Relaxed structures: Cmcm Pd3S(111) on P63/mmc Ti2AlN(0001)

2 cells of Pd3S(111) on 9 of Ti2AlN(0001), with [11-2] along [5-4-10]; the film is strained by +1.3% and −2.2% in the plane and +0.8% along its normal. The learned potential PET-MAD placed the film on the substrate, for up to three pairs of terminations. DFT then relaxed up to 6 Å on each side of the interface, with the rest of the substrate held and the rest of the film rigid, and the same atoms of each slab alone.

The interface (18 Al, 18 N, 48 Pd, 16 S and 36 Ti atoms), relaxed in r2SCAN+rVV10:
136
Lattice="-1.4876 7.7296 0 -8.9254 0 0 0 0 40.32" pbc="T T F"
Al -8.924 1.715 7.075
Al -5.949 1.715 7.075
Al -2.974 1.715 7.075
Al -7.437 4.291 7.075
Al -4.462 4.291 7.075
Al -1.486 4.291 7.075
Al -8.924 6.868 7.075
Al -5.949 6.868 7.075
Al -2.974 6.868 7.075
Ti -7.438 0.858 9.303
Ti -4.463 0.858 9.303
Ti -1.488 0.858 9.303
Ti -8.926 3.434 9.303
Ti -5.95 3.434 9.303
Ti -2.975 3.434 9.303
Ti -7.438 6.011 9.303
Ti -4.463 6.011 9.303
Ti -1.488 6.011 9.303
N -5.951 0.001 10.474
N -2.976 0.001 10.474
N -0.001 0.001 10.474
N -7.439 2.577 10.474
N -4.464 2.577 10.474
N -1.489 2.577 10.474
N -8.926 5.154 10.474
N -5.951 5.154 10.474
N -2.976 5.154 10.474
Ti -8.926 1.718 11.636
Ti -5.951 1.718 11.636
Ti -2.976 1.718 11.636
Ti -7.439 4.294 11.636
Ti -4.464 4.294 11.636
Ti -1.489 4.294 11.636
Ti -8.926 6.871 11.636
Ti -5.951 6.871 11.636
Ti -2.976 6.871 11.636
Al -7.438 0.859 13.842
Al -4.463 0.859 13.842
Al -1.488 0.859 13.842
Al -8.925 3.435 13.842
Al -5.95 3.435 13.842
Al -2.975 3.435 13.842
Al -7.438 6.012 13.842
Al -4.463 6.012 13.842
Al -1.488 6.012 13.842
Ti -8.915 1.728 16.069
Ti -5.939 1.727 16.093
Ti -2.978 1.723 16.072
Ti -7.432 4.286 16.063
Ti -4.444 4.28 16.082
Ti -1.486 4.294 16.063
Ti -8.922 6.886 16.059
Ti -5.943 6.877 16.061
Ti -2.966 6.865 16.062
N -8.927 0.017 17.223
N -5.944 0.028 17.239
N -1.487 2.588 17.214
N -5.936 5.146 17.209
N -2.964 5.134 17.246
N -8.929 5.16 17.208
N -4.459 7.724 17.213
N -7.434 2.589 17.255
N -4.449 2.572 17.275
Ti -7.428 6.019 18.331
Ti -4.459 0.826 18.436
Ti -7.452 0.88 18.424
Ti -1.495 0.859 18.358
Ti -2.945 3.432 18.449
Ti -8.936 3.466 18.391
Ti -5.937 3.452 18.408
Ti -4.459 6.011 18.377
Ti -1.481 6.035 18.373
Pd -5.99 6.621 20.345
Pd -8.782 6.87 20.341
Pd -5.913 1.718 20.433
Pd -7.499 4.208 20.447
Pd -3.111 7.013 20.433
Pd -0.907 2.009 20.459
Pd -4.414 4.26 20.54
Pd -1.514 4.642 20.494
S -2.846 2.802 21.926
Pd -3.864 0.771 22.213
S -7.406 2.614 22.163
Pd -8.425 0.586 22.308
S -1.768 6.148 22.437
S -6.227 6.436 22.667
Pd -8.432 5.922 22.936
Pd -4.014 5.98 22.946
Pd -1.644 1.686 23.639
Pd -6.044 1.628 23.668
Pd -3.926 3.336 23.964
Pd -8.417 3.293 24.053
Pd -6.209 4.993 24.45
Pd -1.751 4.984 24.429
Pd -8.249 0.695 25.093
Pd -3.79 0.729 25.104
S -5.987 0.303 25.62
S -1.524 0.303 25.62
Pd -8.404 5.949 25.834
Pd -3.941 5.949 25.834
S -9.332 3.868 26.04
S -4.87 3.868 26.04
Pd -7.045 3.493 26.593
Pd -2.582 3.493 26.593
Pd -6.16 6.885 27.273
Pd -1.697 6.885 27.273
Pd -6.953 0.843 27.632
Pd -2.49 0.843 27.632
Pd -9.239 2.534 27.99
Pd -4.777 2.534 27.99
Pd -8.359 5.91 28.636
Pd -3.896 5.91 28.636
S -6.087 5.568 29.178
S -1.624 5.568 29.178
Pd -7.013 3.487 29.415
Pd -2.55 3.487 29.415
S -7.878 1.388 29.671
S -3.415 1.388 29.671
Pd -5.6 1.122 30.222
Pd -1.137 1.122 30.222
Pd -9.225 4.421 30.832
Pd -4.762 4.421 30.832
Pd -7.024 6.221 31.142
Pd -2.561 6.221 31.142
Pd -7.764 0.203 31.696
Pd -3.301 0.203 31.696
Pd -7.017 3.492 32.288
Pd -2.554 3.492 32.288
S -9.233 3.453 32.943
S -4.77 3.453 32.943
Pd -5.46 1.266 33.013
Pd -0.998 1.266 33.013
Pd -9.896 5.742 33.316
Pd -5.434 5.742 33.316
S -7.759 6.838 33.263
S -3.297 6.838 33.263

The strained slab of Cmcm Pd3S(111) alone (48 Pd and 16 S atoms), relaxed in r2SCAN+rVV10:
64
Lattice="-1.4876 7.7296 0 -8.9254 0 0 0 0 25.92" pbc="T T F"
Pd -9.654 6.147 6.532
Pd -5.189 6.143 6.535
Pd -7.401 4.773 7.003
Pd -2.935 4.772 7.005
Pd -7.502 7.69 7.03
Pd -3.04 7.693 7.034
Pd -5.138 3.232 7.518
Pd -0.675 3.228 7.517
S -7.316 2.725 8.015
S -2.854 2.723 8.015
Pd -8.273 0.713 8.358
Pd -3.814 0.714 8.36
S -6.273 6.345 8.492
S -1.81 6.346 8.491
Pd -8.464 6.085 9.194
Pd -4.001 6.086 9.195
Pd -6.014 1.675 9.741
Pd -1.551 1.673 9.74
Pd -8.312 3.336 10.075
Pd -3.847 3.335 10.075
Pd -6.16 4.999 10.446
Pd -1.697 5.001 10.447
Pd -8.184 0.712 11.16
Pd -3.721 0.713 11.16
S -5.915 0.333 11.695
S -1.452 0.333 11.695
Pd -8.332 5.979 11.908
Pd -3.869 5.979 11.908
S -9.261 3.898 12.115
S -4.798 3.898 12.115
Pd -6.973 3.524 12.668
Pd -2.51 3.524 12.668
Pd -6.088 6.915 13.348
Pd -1.625 6.915 13.348
Pd -6.881 0.873 13.707
Pd -2.418 0.873 13.707
Pd -9.167 2.565 14.065
Pd -4.705 2.565 14.065
Pd -8.287 5.941 14.71
Pd -3.824 5.941 14.71
S -6.015 5.598 15.253
S -1.553 5.598 15.253
Pd -6.941 3.518 15.49
Pd -2.478 3.518 15.49
S -7.806 1.419 15.745
S -3.344 1.419 15.745
Pd -5.528 1.153 16.297
Pd -1.066 1.153 16.297
Pd -9.153 4.452 16.907
Pd -4.69 4.452 16.907
Pd -6.952 6.251 17.217
Pd -2.489 6.251 17.217
Pd -7.692 0.233 17.771
Pd -3.229 0.233 17.771
Pd -6.945 3.523 18.363
Pd -2.482 3.523 18.363
S -9.161 3.483 19.018
S -4.698 3.483 19.018
Pd -5.388 1.296 19.088
Pd -0.926 1.296 19.088
S -7.687 6.869 19.338
S -3.225 6.869 19.338
Pd -9.825 5.772 19.39
Pd -5.362 5.772 19.39

The interface (18 Al, 18 N, 48 Pd, 16 S and 36 Ti atoms), relaxed in r2SCAN+rVV10:
136
Lattice="-1.4876 7.7296 0 -8.9254 0 0 0 0 40.32" pbc="T T F"
Al -8.924 1.715 7.167
Al -5.949 1.715 7.167
Al -2.974 1.715 7.167
Al -7.437 4.291 7.167
Al -4.462 4.291 7.167
Al -1.486 4.291 7.167
Al -8.924 6.868 7.167
Al -5.949 6.868 7.167
Al -2.974 6.868 7.167
Ti -7.438 0.858 9.395
Ti -4.463 0.858 9.395
Ti -1.488 0.858 9.395
Ti -8.926 3.434 9.395
Ti -5.95 3.434 9.395
Ti -2.975 3.434 9.395
Ti -7.438 6.011 9.395
Ti -4.463 6.011 9.395
Ti -1.488 6.011 9.395
N -5.951 0.001 10.566
N -2.976 0.001 10.566
N -0.001 0.001 10.566
N -7.439 2.577 10.566
N -4.464 2.577 10.566
N -1.489 2.577 10.566
N -8.926 5.154 10.566
N -5.951 5.154 10.566
N -2.976 5.154 10.566
Ti -8.926 1.718 11.727
Ti -5.951 1.718 11.727
Ti -2.976 1.718 11.727
Ti -7.439 4.294 11.727
Ti -4.464 4.294 11.727
Ti -1.489 4.294 11.727
Ti -8.926 6.871 11.727
Ti -5.951 6.871 11.727
Ti -2.976 6.871 11.727
Al -7.438 0.859 13.934
Al -4.463 0.859 13.934
Al -1.488 0.859 13.934
Al -8.925 3.435 13.934
Al -5.95 3.435 13.934
Al -2.975 3.435 13.934
Al -7.438 6.012 13.934
Al -4.463 6.012 13.934
Al -1.488 6.012 13.934
Ti -5.956 1.699 16.145
Ti -4.468 4.301 16.148
Ti -8.928 1.697 16.174
Ti -2.978 1.694 16.153
Ti -7.441 4.291 16.168
Ti -1.482 4.297 16.172
Ti -8.941 6.871 16.17
Ti -5.94 6.855 16.169
Ti -2.975 6.869 16.184
N -5.959 0.002 17.297
N -7.454 2.557 17.286
N -4.473 2.566 17.291
N -1.479 2.552 17.306
N -5.962 5.143 17.328
N -8.917 5.151 17.343
N -2.982 5.169 17.343
N -0.008 0.002 17.378
N -4.466 7.715 17.351
Ti -5.957 3.409 18.442
Ti -2.965 3.429 18.386
Ti -7.418 0.865 18.54
Ti -4.47 0.85 18.471
Ti -1.532 0.87 18.505
Ti -8.955 3.421 18.5
Ti -4.474 5.974 18.542
Ti -1.488 6 18.532
Ti -7.47 6.061 18.471
S -4.357 4.073 20.181
S -7.543 2.918 20.307
S -5.683 0.193 20.395
Pd -1.412 4.138 20.472
S -2.752 6.907 20.469
Pd -3.069 2.017 20.568
Pd -6.506 5.012 20.578
Pd -9.163 1.301 20.716
Pd -8.905 6.433 20.789
Pd -5.031 7.219 20.921
Pd -6.318 1.963 22.011
Pd -8.375 3.98 22.385
Pd -4.485 4.026 22.462
Pd -2.07 5.764 22.562
Pd -1.926 2.896 22.875
Pd -6.497 5.995 23.067
Pd -4.044 1.155 23.33
Pd -8.586 1.303 23.456
S -1.827 0.883 24.021
S -6.276 0.878 24.059
Pd -8.846 6.597 24.174
S -9.643 4.475 24.301
Pd -4.181 6.537 24.259
S -5.19 4.503 24.529
Pd -7.396 4.173 25.019
Pd -2.9 4.22 25.068
Pd -6.476 7.529 25.678
Pd -2.013 7.529 25.678
Pd -7.268 1.486 26.038
Pd -2.806 1.486 26.038
Pd -5.092 3.178 26.395
Pd -0.63 3.178 26.395
Pd -8.668 6.569 27.075
Pd -4.205 6.569 27.075
S -6.38 6.193 27.624
S -1.917 6.193 27.624
Pd -7.309 4.11 27.837
Pd -2.846 4.11 27.837
S -8.238 2.029 28.044
S -3.775 2.029 28.044
Pd -5.956 1.672 28.578
Pd -1.494 1.672 28.578
Pd -9.483 5.067 29.292
Pd -5.02 5.067 29.292
Pd -7.338 6.778 29.651
Pd -2.875 6.778 29.651
Pd -8.133 0.728 29.989
Pd -3.67 0.728 29.989
Pd -7.189 3.996 30.536
Pd -2.726 3.996 30.536
S -9.38 3.756 31.262
S -4.917 3.756 31.262
Pd -5.882 1.66 31.43
Pd -1.42 1.66 31.43
S -8.327 7.368 31.714
S -3.864 7.368 31.714
Pd -6.049 6.933 32.205
Pd -1.587 6.933 32.205
Pd -8.258 5.327 32.723
Pd -3.795 5.327 32.723
Pd -8.147 2.443 32.751
Pd -3.684 2.443 32.751
Pd -6.015 3.987 33.212
Pd -1.553 3.987 33.212

The strained slab of Cmcm Pd3S(111) alone (48 Pd and 16 S atoms), relaxed in r2SCAN+rVV10:
64
Lattice="-1.4876 7.7296 0 -8.9254 0 0 0 0 25.92" pbc="T T F"
Pd -5.832 4.307 6.495
Pd -1.375 4.311 6.499
S -7.928 3.23 6.572
S -3.468 3.228 6.572
Pd -8.707 1.073 6.905
Pd -4.244 1.07 6.905
S -6.492 6.625 6.893
S -2.03 6.628 6.894
Pd -8.72 6.523 7.581
Pd -4.257 6.52 7.58
Pd -6.434 2.158 8.16
Pd -1.972 2.158 8.16
Pd -8.685 3.837 8.665
Pd -4.222 3.836 8.666
Pd -6.523 5.604 9.002
Pd -2.061 5.607 9.004
Pd -8.593 1.235 9.662
Pd -4.13 1.235 9.662
S -6.329 0.906 10.18
S -1.867 0.906 10.18
Pd -8.72 6.545 10.425
Pd -4.258 6.546 10.425
S -9.638 4.461 10.652
S -5.175 4.462 10.652
Pd -7.374 4.085 11.196
Pd -2.911 4.085 11.197
Pd -6.482 7.487 11.857
Pd -2.019 7.487 11.857
Pd -7.275 1.445 12.216
Pd -2.812 1.445 12.216
Pd -5.099 3.136 12.574
Pd -0.636 3.136 12.574
Pd -8.675 6.528 13.253
Pd -4.212 6.528 13.253
S -6.386 6.152 13.802
S -1.924 6.152 13.802
Pd -7.316 4.068 14.016
Pd -2.853 4.068 14.016
S -8.244 1.987 14.223
S -3.781 1.987 14.223
Pd -5.963 1.63 14.757
Pd -1.5 1.63 14.757
Pd -9.489 5.025 15.471
Pd -5.027 5.025 15.471
Pd -7.345 6.736 15.83
Pd -2.882 6.736 15.83
Pd -8.139 0.686 16.167
Pd -3.676 0.686 16.167
Pd -7.195 3.954 16.714
Pd -2.733 3.954 16.714
S -9.387 3.714 17.44
S -4.924 3.714 17.44
Pd -5.889 1.618 17.609
Pd -1.426 1.618 17.609
S -8.334 7.326 17.893
S -3.871 7.326 17.893
Pd -6.056 6.891 18.384
Pd -1.593 6.891 18.384
Pd -8.153 2.402 18.93
Pd -3.691 2.402 18.93
Pd -8.264 5.286 18.902
Pd -3.802 5.286 18.902
Pd -6.022 3.945 19.39
Pd -1.559 3.945 19.39

The interface (18 Al, 18 N, 48 Pd, 16 S and 36 Ti atoms), relaxed in r2SCAN+rVV10:
136
Lattice="-1.4876 7.7296 0 -8.9254 0 0 0 0 40.32" pbc="T T F"
Ti -8.925 1.714 7.146
Ti -5.949 1.714 7.146
Ti -2.974 1.714 7.146
Ti -7.437 4.29 7.146
Ti -4.462 4.29 7.146
Ti -1.487 4.29 7.146
Ti -8.925 6.867 7.146
Ti -5.949 6.867 7.146
Ti -2.974 6.867 7.146
N -5.95 0.001 8.303
N -2.975 0.001 8.303
N 0 0.001 8.303
N -7.438 2.577 8.303
N -4.463 2.577 8.303
N -1.488 2.577 8.303
N -8.925 5.154 8.303
N -5.95 5.154 8.303
N -2.975 5.154 8.303
Ti -7.437 0.857 9.456
Ti -4.461 0.857 9.456
Ti -1.486 0.857 9.456
Ti -8.924 3.434 9.456
Ti -5.949 3.434 9.456
Ti -2.974 3.434 9.456
Ti -7.436 6.01 9.456
Ti -4.461 6.01 9.456
Ti -1.486 6.01 9.456
Al -8.925 1.718 11.677
Al -5.95 1.718 11.677
Al -2.975 1.718 11.677
Al -7.438 4.294 11.677
Al -4.463 4.294 11.677
Al -1.488 4.294 11.677
Al -8.925 6.871 11.677
Al -5.95 6.871 11.677
Al -2.975 6.871 11.677
Ti -7.437 0.859 13.898
Ti -4.464 0.858 13.901
Ti -1.486 0.86 13.895
Ti -8.922 3.435 13.9
Ti -5.95 3.436 13.897
Ti -2.972 3.437 13.891
Ti -7.434 6.015 13.904
Ti -4.464 6.017 13.904
Ti -1.485 6.013 13.898
N -7.428 2.577 15.068
N -4.454 2.576 15.062
N -1.48 2.576 15.065
N -8.913 5.153 15.068
N -5.945 5.159 15.068
N -2.97 5.156 15.061
N -10.405 7.722 15.069
N -7.428 7.725 15.072
N -4.458 7.728 15.071
Ti -8.908 1.704 16.218
Ti -5.931 1.719 16.221
Ti -2.963 1.721 16.213
Ti -7.418 4.295 16.233
Ti -4.449 4.294 16.209
Ti -1.477 4.298 16.218
Ti -8.906 6.87 16.228
Ti -2.96 6.869 16.228
Ti -5.94 6.871 16.266
Al -8.944 3.388 18.395
Al -4.522 6.003 18.447
Al -4.435 0.812 18.498
Al -7.365 0.898 18.505
Al -1.501 0.934 18.451
Al -5.863 3.388 18.471
Al -2.987 3.468 18.452
Al -7.363 6.008 18.496
Al -1.44 6.029 18.465
Pd -7.446 4.134 20.18
Pd -1.435 4.275 20.198
Pd -3.04 6.917 20.155
Pd -8.914 1.706 20.34
Pd -2.987 1.759 20.336
Pd -4.466 4.355 20.326
Pd -8.822 6.862 20.296
Pd -5.837 1.662 20.416
S -4.212 0.207 21.91
S -8.811 0 22.042
Pd -6.774 5.924 22.146
S -3.126 3.5 22.289
Pd -2.28 5.629 22.406
S -7.596 3.823 22.493
Pd -0.86 3.233 22.773
Pd -5.388 3.365 22.809
Pd -4.486 6.764 23.539
Pd -8.91 6.817 23.61
Pd -0.88 0.709 23.946
Pd -5.281 0.761 23.892
Pd -7.58 2.416 24.345
Pd -3.116 2.404 24.33
Pd -6.652 5.891 25.019
Pd -2.189 5.928 25.095
S -8.846 5.449 25.527
S -4.383 5.449 25.527
Pd -5.312 3.365 25.741
Pd -0.85 3.365 25.741
S -6.241 1.284 25.947
S -1.778 1.284 25.947
Pd -8.416 0.91 26.5
Pd -3.954 0.91 26.5
Pd -7.531 4.302 27.18
Pd -3.068 4.302 27.18
Pd -9.812 5.989 27.54
Pd -5.349 5.989 27.54
Pd -7.636 7.681 27.897
Pd -3.173 7.681 27.897
Pd -5.267 3.327 28.543
Pd -0.805 3.327 28.543
S -7.458 2.984 29.085
S -2.996 2.984 29.085
Pd -8.384 0.904 29.322
Pd -3.921 0.904 29.322
S -6.274 6.535 29.578
S -1.812 6.535 29.578
Pd -8.459 6.269 30.129
Pd -3.997 6.269 30.129
Pd -6.133 1.838 30.739
Pd -1.671 1.838 30.739
Pd -8.395 3.638 31.049
Pd -3.933 3.638 31.049
Pd -6.16 5.349 31.603
Pd -1.697 5.349 31.603
Pd -8.388 0.909 32.195
Pd -3.926 0.909 32.195
S -6.142 0.869 32.85
S -1.679 0.869 32.85
Pd -8.319 6.412 32.92
Pd -3.857 6.412 32.92
Pd -6.805 3.159 33.223
Pd -2.343 3.159 33.223
S -9.131 4.255 33.17
S -4.668 4.255 33.17
